Relaxed crystal structures

BaTi2O5 (Pnma), relaxed in r2SCAN+rVV10:
{"group": "Pnma", "cell": {"a": 10.21, "b": 3.917, "c": 10.879}, "sites": [["Ba", "4c", 0.0495, 0.25, 0.1764], ["Ti", "4c", 0.1461, 0.25, 0.5916], ["Ti", "4c", 0.2668, 0.25, 0.897], ["O", "4c", 0.0984, 0.25, 0.9249], ["O", "4c", 0.1997, 0.25, 0.4164], ["O", "4c", 0.265, 0.25, 0.7196], ["O", "4c", 0.3267, 0.25, 0.0697], ["O", "4c", 0.487, 0.25, 0.8513]]}

Ba2PdTiO6 (Fm-3m), relaxed in r2SCAN+rVV10:
{"group": "Fm-3m", "cell": {"a": 7.977}, "sites": [["Ba", "8c", 0.25, 0.25, 0.25], ["Ti", "4b", 0.5, 0.5, 0.5], ["Pd", "4a", 0, 0, 0], ["O", "24e", 0.2533, 0, 0]]}

Ba2NiTiO6 (P-3m1), relaxed in r2SCAN+rVV10:
{"group": "P-3m1", "cell": {"a": 5.708, "c": 4.855}, "sites": [["Ba", "2d", "1/3", "2/3", 0.7863], ["Ni", "1a", 0, 0, 0], ["Ti", "1b", 0, 0, 0.5], ["O", "6i", 0.1503, -0.1503, 0.2387]]}

Ba2NiTiO6 (R-3m), relaxed in r2SCAN+rVV10:
{"group": "R-3m", "cell": {"a": 5.674, "c": 42.07}, "sites": [["Ba", "6c", 0, 0, 0.3048], ["Ba", "6c", 0, 0, 0.4123], ["Ba", "6c", 0, 0, 0.1996], ["Ni", "3a", 0, 0, 0], ["Ni", "6c", 0, 0, 0.057], ["Ti", "6c", 0, 0, 0.1168], ["Ti", "3b", 0, 0, 0.5], ["O", "18h", 0.1462, -0.1462, 0.0282], ["O", "18h", -0.1494, 0.1494, 0.0841], ["O", "18h", 0.1678, -0.1678, 0.1402]]}

Ba2PdTiO5 (P4/mmm), relaxed in r2SCAN+rVV10:
{"group": "P4/mmm", "cell": {"a": 5.658, "c": 3.942}, "sites": [["Ba", "2e", 0, 0.5, 0.5], ["Pd", "1a", 0, 0, 0], ["Ti", "1c", 0.5, 0.5, 0], ["O", "4j", 0.2529, 0.2529, 0], ["O", "1d", 0.5, 0.5, 0.5]]}

Ba2NiTiO5 (P4/mmm), relaxed in r2SCAN+rVV10:
{"group": "P4/mmm", "cell": {"a": 5.484, "c": 3.996}, "sites": [["Ba", "2e", 0, 0.5, 0.5], ["Ni", "1a", 0, 0, 0], ["Ti", "1c", 0.5, 0.5, 0], ["O", "4j", 0.2436, 0.2436, 0], ["O", "1d", 0.5, 0.5, 0.5]]}

Ba2NiTiO5 (P4/mmm), relaxed in r2SCAN+rVV10:
{"group": "P4/mmm", "cell": {"a": 5.578, "c": 3.962}, "sites": [["Ba", "2e", 0, 0.5, 0.5], ["Ni", "1a", 0, 0, 0], ["Ti", "1c", 0.5, 0.5, 0], ["O", "4j", 0.2476, 0.2476, 0], ["O", "1d", 0.5, 0.5, 0.5]]}

Ba2NiTiO5 (P4/mmm), no spin, relaxed in r2SCAN+rVV10:
{"group": "P4/mmm", "cell": {"a": 5.484, "c": 3.996}, "sites": [["Ba", "2e", 0, 0.5, 0.5], ["Ni", "1a", 0, 0, 0], ["Ti", "1c", 0.5, 0.5, 0], ["O", "1d", 0.5, 0.5, 0.5], ["O", "4j", 0.2436, 0.2436, 0]]}

Ba3TiS5 (I4/mcm), relaxed in r2SCAN+rVV10:
{"group": "I4/mcm", "cell": {"a": 8.425, "c": 13.859}, "sites": [["Ba", "4a", 0, 0, 0.25], ["Ba", "8h", 0.6612, 0.1612, 0], ["Ti", "4b", 0, 0.5, 0.25], ["S", "4c", 0, 0, 0], ["S", "16l", 0.1492, 0.6492, 0.1522]]}

Ba2NiTiO6 (R-3m), relaxed in r2SCAN+rVV10:
{"group": "R-3m", "cell": {"a": 5.638, "c": 27.516}, "sites": [["Ba", "6c", 0, 0, 0.371], ["Ba", "6c", 0, 0, 0.2138], ["Ni", "3a", 0, 0, 0], ["Ni", "3b", 0, 0, 0.5], ["Ti", "6c", 0, 0, 0.0924], ["O", "18h", -0.1485, 0.1485, 0.0428], ["O", "18h", 0.171, -0.171, 0.1278]]}

BaPdTi2O6 (Cmmm), relaxed in r2SCAN+rVV10:
{"group": "Cmmm", "cell": {"a": 3.978, "b": 14.88, "c": 5.512}, "sites": [["Ba", "2a", 0, 0, 0], ["Pd", "2c", 0.5, 0, 0.5], ["Ti", "4i", 0, 0.3271, 0], ["O", "4i", 0, 0.1954, 0], ["O", "8n", 0, 0.405, 0.2464]]}

Ba2NiTiO5 (Pmmm), relaxed in r2SCAN+rVV10:
{"group": "Pmmm", "cell": {"a": 4.003, "b": 3.913, "c": 7.701}, "sites": [["Ba", "2t", 0.5, 0.5, 0.2446], ["Ni", "1a", 0, 0, 0], ["Ti", "1c", 0, 0, 0.5], ["O", "1e", 0, 0.5, 0], ["O", "2q", 0, 0, 0.243], ["O", "1d", 0.5, 0, 0.5], ["O", "1g", 0, 0.5, 0.5]]}

Ba2NiTiO5 (P63/mmc), relaxed in r2SCAN+rVV10:
{"group": "P6_3/mmc", "cell": {"a": 5.745, "c": 20.112}, "sites": [["Ba", "2a", 0, 0, 0], ["Ba", "4f", "1/3", "2/3", 0.596], ["Ba", "2c", "1/3", "2/3", 0.25], ["Ni", "4f", "1/3", "2/3", 0.0595], ["Ti", "4e", 0, 0, 0.1589], ["O", "6g", 0.5, 0, 0], ["O", "12k", 0.1697, 0.3394, 0.1303], ["O", "2b", 0, 0, 0.25]]}
